Monoclinic PbP2O6 from first principles

PbP2O6 was modelled from BaV2O6 (C2/m; itself a constructed crystal) by replacing Ba by Pb, then replacing V by P.

We optimised the atoms and lattice with plane-wave PBEsol in our DFT code, keeping the symmetry. We then ran G0W0@r2SCAN (VASP) on the result. For comparison we relaxed it with the machine-learned potential MACE-MPA-0.

Computing times, on virtual CPUs of a shared AMD EPYC server
Method | k-points | One run
PBEsol (our DFT code) | 7×7×4 | 33 s on 1 CPU
r2SCAN (our DFT code) | 7×7×4 | 26 s on 1 CPU
HSEsol (our DFT code) | 4×4×3 | 58 s on 1 CPU
HSE06 (our DFT code) | 4×4×3 | 65 s on 1 CPU
G0W0@r2SCAN (VASP) | 4×4×2 | not given
evGW0@r2SCAN (VASP) | 4×4×2 | not given
MACE-MPA-0 | n/a | under 1 s on 1 CPU
One run is the wall time to compute the 9-atom cell from scratch, at fixed geometry with those k-points, plus any analysis of its bands, orbitals and charges, which differs between methods. Semilocal runs correct the energies, forces and stresses of HSEsol (our DFT code) and HSE06 (our DFT code) for a coarse k-mesh, and a single run's time leaves them out.

A machine-learned potential finds that this structure, once disturbed, distorts and gains at least 193 meV per atom. The G0W0@r2SCAN gap is rough, as its basis and k-mesh aren't fully converged. Spin-orbit coupling is left out of the properties listed below, though the crystal holds Pb. The formation energy's elemental references include orthorhombic P.

data_PbP2O6
_symmetry_space_group_name_H-M 'C2/m'
_symmetry_Int_Tables_number 12
_cell_length_a 11.183
_cell_length_b 3.85
_cell_length_c 6.372
_cell_angle_alpha 90
_cell_angle_beta 102.12
_cell_angle_gamma 90
loop_
_atom_site_label
_atom_site_fract_x
_atom_site_fract_y
_atom_site_fract_z
O1 0.1319 0 0.736
O2 0.2464 0 0.4071
O3 0.6277 0 0.1859
P1 0.2489 0 0.661
Pb1 0 0 0

Property | Method and value
Band gap (eV) | PBEsol gives 4.03, G0W0@r2SCAN gives 6.29
Formation energy (eV/atom) | PBEsol gives −1.871
Volume per atom (Å³) | PBEsol gives 14.90, MACE-MPA-0 gives 15.70
Harmonic-mean hole mass (m_e) | PBEsol gives 2.08

In PBEsol the gap is indirect; the valence edge is mainly O p and Pb s; the conduction edge is mainly Pb p and O s. The self-consistent evGW0@r2SCAN in the program VASP gives a band gap of 6.46 eV. VdW-DF2 in the program VASP has no result, as it relaxes the crystal to another structure.

At 0 K, PBEsol finds it unstable, with imaginary vibration at the zone centre (down to 489i cm⁻¹).